Relaxed structures: F-43m BAs(110) on R-3c TeO3(01-12)

3 cells of BAs(110) on 2 of TeO3(01-12), with [001] along [2-1-10]; the film is strained by +2.2% and +2.1% in the plane and −0.4% along its normal. The learned potential PET-MAD placed the film on the substrate, for up to three pairs of terminations. DFT then relaxed up to 6 Å on each side of the interface, with the rest of the substrate held and the rest of the film rigid, and the same atoms of each slab alone.

The interface (42 As, 42 B, 72 O and 24 Te atoms), relaxed in r2SCAN+rVV10:
180
Lattice="4.883 0 0 0 10.3623 0 0 0 57.6" pbc="T T F"
O 1.808 4.127 6.625
O 1.808 9.308 6.625
O 3.468 2.418 7.796
O 3.468 7.599 7.796
O 4.136 5.045 7.898
O 4.136 10.226 7.898
Te 2.454 4.055 8.299
Te 2.454 9.236 8.299
Te 4.869 1.45 8.648
Te 4.869 6.631 8.648
O 1.648 0.573 8.934
O 1.648 5.754 8.934
O 0.911 3.06 9.029
O 0.911 8.241 9.029
O 3.135 3.898 10.166
O 3.135 9.079 10.166
O 4.087 1.294 10.332
O 4.087 6.475 10.332
O 1.568 2.102 11.508
O 0.856 4.711 11.491
O 1.568 7.283 11.508
O 0.856 9.892 11.491
Te 2.444 3.747 12.002
Te 2.444 8.928 12.002
Te 0.004 1.151 12.081
Te 0.004 6.332 12.081
O 3.319 0.186 12.556
O 4.005 2.777 12.556
O 3.319 5.368 12.556
O 4.005 7.958 12.556
O 0.686 1.013 13.831
O 1.755 3.604 13.831
O 0.686 6.194 13.831
O 1.755 8.785 13.831
O 3.319 1.84 15.107
O 4.005 4.431 15.107
O 3.319 7.021 15.107
O 4.005 9.612 15.107
Te 0 0.869 15.605
Te 2.442 3.459 15.605
Te 0 6.05 15.605
Te 2.442 8.64 15.605
O 0.877 2.487 16.104
O 1.564 5.078 16.104
O 0.877 7.668 16.104
O 1.564 10.259 16.104
O 4.196 0.724 17.379
O 3.128 3.314 17.379
O 4.196 5.905 17.379
O 3.128 8.495 17.379
O 1.564 1.551 18.654
O 0.877 4.141 18.654
O 1.564 6.732 18.654
O 0.877 9.323 18.654
Te 0 0.579 19.153
Te 2.442 3.17 19.153
Te 0 5.76 19.153
Te 2.442 8.351 19.153
O 4.005 2.198 19.652
O 3.319 4.788 19.652
O 4.005 7.379 19.652
O 3.319 9.97 19.652
O 0.686 0.434 20.927
O 1.755 3.025 20.927
O 0.686 5.615 20.927
O 1.755 8.206 20.927
O 3.319 1.261 22.203
O 4.005 3.852 22.203
O 3.319 6.443 22.203
O 4.005 9.033 22.203
Te 4.875 0.299 22.732
Te 2.433 2.883 22.673
Te 4.875 5.463 22.721
Te 2.435 8.062 22.704
O 0.879 1.913 23.231
O 1.556 4.495 23.193
O 0.865 7.094 23.217
O 1.599 9.721 23.168
O 3.067 2.772 24.443
O 3.187 7.895 24.459
O 4.245 0.298 24.606
O 4.242 5.248 24.567
O 0.893 8.678 25.404
O 1.838 5.817 25.492
O 0.742 3.413 25.94
O 1.642 0.868 25.99
Te 2.436 2.568 26.241
Te 2.418 7.632 26.188
Te 0.246 5.24 26.289
Te 0.14 10.111 26.309
O 4.24 6.815 26.733
O 3.412 9.307 26.747
O 3.893 4.267 27.535
O 4.29 1.151 27.629
O 1.116 5.543 28.032
O 0.935 9.33 27.974
B 3.617 0.973 28.846
B 3.55 4.281 28.904
As 2.288 2.588 29.058
As 2.318 9.575 29.076
As 2.343 5.948 29.214
B 3.249 7.776 29.298
As 4.764 0.844 30.674
B 1.1 2.559 30.724
As 4.782 4.28 30.66
As 4.767 7.763 30.701
B 1.069 6.011 30.803
B 1.099 9.511 30.761
B 3.54 0.848 32.377
As 2.32 2.567 32.394
B 3.542 4.288 32.364
As 2.333 6.024 32.429
B 3.524 7.758 32.414
As 2.329 9.484 32.417
As 4.767 0.844 34.077
B 1.096 2.571 34.078
As 4.767 4.298 34.077
B 1.096 6.025 34.078
As 4.767 7.752 34.077
B 1.096 9.479 34.078
B 3.537 0.844 35.761
As 2.326 2.571 35.76
B 3.537 4.298 35.761
As 2.326 6.025 35.76
B 3.537 7.752 35.761
As 2.326 9.479 35.76
As 4.767 0.844 37.443
B 1.096 2.571 37.443
As 4.767 4.298 37.443
B 1.096 6.025 37.443
As 4.767 7.752 37.443
B 1.096 9.479 37.443
B 3.537 0.844 39.126
As 2.326 2.571 39.125
B 3.537 4.298 39.126
As 2.326 6.025 39.125
B 3.537 7.752 39.126
As 2.326 9.479 39.125
As 4.767 0.844 40.808
B 1.096 2.571 40.809
As 4.767 4.298 40.808
B 1.096 6.025 40.809
As 4.767 7.752 40.808
B 1.096 9.479 40.809
B 3.537 0.844 42.491
As 2.326 2.571 42.491
B 3.537 4.298 42.491
As 2.326 6.025 42.491
B 3.537 7.752 42.491
As 2.326 9.479 42.491
As 4.767 0.844 44.173
B 1.096 2.571 44.174
As 4.767 4.298 44.173
B 1.096 6.025 44.174
As 4.767 7.752 44.173
B 1.096 9.479 44.174
B 3.537 0.844 45.857
As 2.326 2.571 45.856
B 3.537 4.298 45.857
As 2.326 6.025 45.856
B 3.537 7.752 45.857
As 2.326 9.479 45.856
As 4.758 0.845 47.534
B 1.086 2.57 47.526
As 4.758 4.299 47.534
B 1.086 6.024 47.526
As 4.758 7.753 47.534
B 1.086 9.478 47.526
B 3.535 0.843 49.223
As 2.364 2.572 49.222
B 3.535 4.297 49.223
As 2.364 6.026 49.222
B 3.535 7.751 49.223
As 2.364 9.48 49.222
B 0.834 2.574 50.499
B 0.834 6.028 50.499
B 0.834 9.482 50.499
As 4.723 0.845 51.001
As 4.723 4.299 51.001
As 4.723 7.753 51.001

The strained slab of F-43m BAs(110) alone (42 As and 42 B atoms), relaxed in r2SCAN+rVV10:
84
Lattice="4.883 0 0 0 10.3623 0 0 0 35.84" pbc="T T F"
As 2.243 2.561 6.877
As 2.243 6.015 6.877
As 2.243 9.469 6.877
B 3.235 0.833 7.397
B 3.236 4.288 7.396
B 3.235 7.742 7.397
As 4.778 0.834 8.668
B 1.068 2.56 8.668
As 4.778 4.288 8.668
B 1.068 6.014 8.668
As 4.778 7.741 8.668
B 1.067 9.468 8.668
As 2.294 2.56 10.345
As 2.293 6.014 10.345
As 2.293 9.468 10.345
B 3.498 0.833 10.358
B 3.498 4.287 10.358
B 3.498 7.741 10.358
As 4.738 0.834 12.03
B 1.067 2.56 12.03
As 4.738 4.288 12.03
B 1.067 6.014 12.03
As 4.738 7.742 12.03
B 1.067 9.468 12.03
B 3.508 0.833 13.713
As 2.297 2.561 13.713
B 3.508 4.287 13.713
As 2.297 6.015 13.713
B 3.508 7.741 13.713
As 2.297 9.469 13.713
As 4.738 0.834 15.395
B 1.067 2.56 15.396
As 4.738 4.288 15.395
B 1.067 6.014 15.396
As 4.738 7.742 15.395
B 1.067 9.468 15.396
B 3.508 0.833 17.078
As 2.297 2.561 17.078
B 3.508 4.287 17.078
As 2.297 6.015 17.078
B 3.508 7.741 17.078
As 2.297 9.469 17.078
As 4.738 0.834 18.761
B 1.067 2.56 18.761
As 4.738 4.288 18.761
B 1.067 6.014 18.761
As 4.738 7.742 18.761
B 1.067 9.468 18.761
B 3.508 0.833 20.444
As 2.297 2.561 20.443
B 3.508 4.287 20.444
As 2.297 6.015 20.443
B 3.508 7.741 20.444
As 2.297 9.469 20.443
As 4.738 0.834 22.126
B 1.067 2.56 22.127
As 4.738 4.288 22.126
B 1.067 6.014 22.127
As 4.738 7.742 22.126
B 1.067 9.468 22.127
B 3.508 0.833 23.809
As 2.297 2.561 23.809
B 3.508 4.287 23.809
As 2.297 6.015 23.809
B 3.508 7.741 23.809
As 2.297 9.469 23.809
As 4.729 0.835 25.487
B 1.057 2.56 25.478
As 4.729 4.289 25.487
B 1.057 6.014 25.478
As 4.729 7.743 25.487
B 1.057 9.468 25.478
B 3.506 0.833 27.176
As 2.335 2.562 27.175
B 3.506 4.287 27.176
As 2.335 6.016 27.175
B 3.506 7.741 27.176
As 2.335 9.47 27.175
B 0.805 2.563 28.452
B 0.805 6.018 28.452
B 0.805 9.472 28.452
As 4.694 0.835 28.954
As 4.694 4.289 28.954
As 4.694 7.743 28.954
